Relaxed structures: Fm-3m Na2O(110) on F-43m BeTe(110)

1 cell of Na2O(110) on 1 of BeTe(110), with [1-10] along [1-10]; the film is strained by +3.4% and +3.4% in the plane and −1.9% along its normal. The learned potential PET-MAD placed the film on the substrate, for up to three pairs of terminations. DFT then relaxed up to 6 Å on each side of the interface, with the rest of the substrate held and the rest of the film rigid, and the same atoms of each slab alone.

The interface (10 Be, 20 Na, 10 O and 10 Te atoms), relaxed in r2SCAN+rVV10:
50
Lattice="3.9915 0 0 0 5.6448 0 0 0 50.4" pbc="T T F"
Te 0.005 1.301 6.602
Be 2.001 2.413 7.243
Be 0.002 0.013 8.684
Te 1.998 4.237 8.766
Te 0.002 1.399 10.731
Be 1.998 2.812 10.757
Be 0 0 12.727
Te 1.996 4.234 12.727
Te 0 1.411 14.723
Be 1.996 2.822 14.723
Be 0 0 16.719
Te 1.996 4.234 16.719
Te 0 1.411 18.714
Be 1.996 2.822 18.714
Be 0.002 0.01 20.719
Te 1.998 4.256 20.661
Be 1.996 2.733 22.507
Te 0.001 1.373 22.75
Te 1.995 4.085 24.584
Be 3.99 5.034 25.543
Na 1.994 1.365 25.663
O 3.99 0.112 26.841
Na 1.994 4.625 27.39
Na 3.99 1.687 28.585
O 1.994 3.144 29.013
Na 3.99 4.344 29.117
Na 1.994 1.678 30.746
O 3.989 0.257 30.781
Na 1.994 4.539 30.898
Na 3.989 1.676 32.717
O 1.993 3.082 32.717
Na 3.99 4.488 32.717
O 3.989 0.26 34.612
Na 1.994 1.666 34.612
Na 1.993 4.499 34.612
Na 3.989 1.676 36.507
O 1.993 3.082 36.507
Na 3.99 4.488 36.506
O 3.989 0.26 38.401
Na 1.994 1.666 38.401
Na 1.993 4.499 38.402
Na 3.989 1.683 40.285
O 1.995 3.082 40.264
Na 3.99 4.482 40.285
Na 1.994 1.657 42.158
Na 1.994 4.508 42.16
O 3.988 0.26 42.252
O 1.995 3.082 43.934
Na 0.002 1.801 44.084
Na 3.99 4.361 44.085

The strained slab of Fm-3m Na2O(110) alone (20 Na and 10 O atoms), relaxed in r2SCAN+rVV10:
30
Lattice="3.9915 0 0 0 5.6448 0 0 0 30.24" pbc="T T F"
Na 1.991 1.394 6.595
Na 1.993 4.48 6.594
O 3.987 0.116 6.745
O 1.989 2.939 8.427
Na 3.986 1.542 8.52
Na 3.986 4.336 8.521
O 3.986 0.116 10.415
Na 1.99 1.515 10.394
Na 1.99 4.36 10.394
Na 3.986 1.532 12.278
O 1.989 2.938 12.278
Na 3.986 4.344 12.278
O 3.985 0.116 14.173
Na 1.99 1.522 14.172
Na 1.99 4.355 14.173
Na 3.986 1.532 16.067
O 1.989 2.938 16.067
Na 3.986 4.344 16.067
O 3.985 0.116 17.962
Na 1.99 1.522 17.962
Na 1.99 4.355 17.962
Na 3.985 1.539 19.846
O 1.991 2.938 19.825
Na 3.986 4.338 19.846
Na 1.99 1.512 21.719
Na 1.99 4.364 21.72
O 3.985 0.116 21.813
O 1.992 2.938 23.495
Na 3.989 1.657 23.645
Na 3.987 4.216 23.646
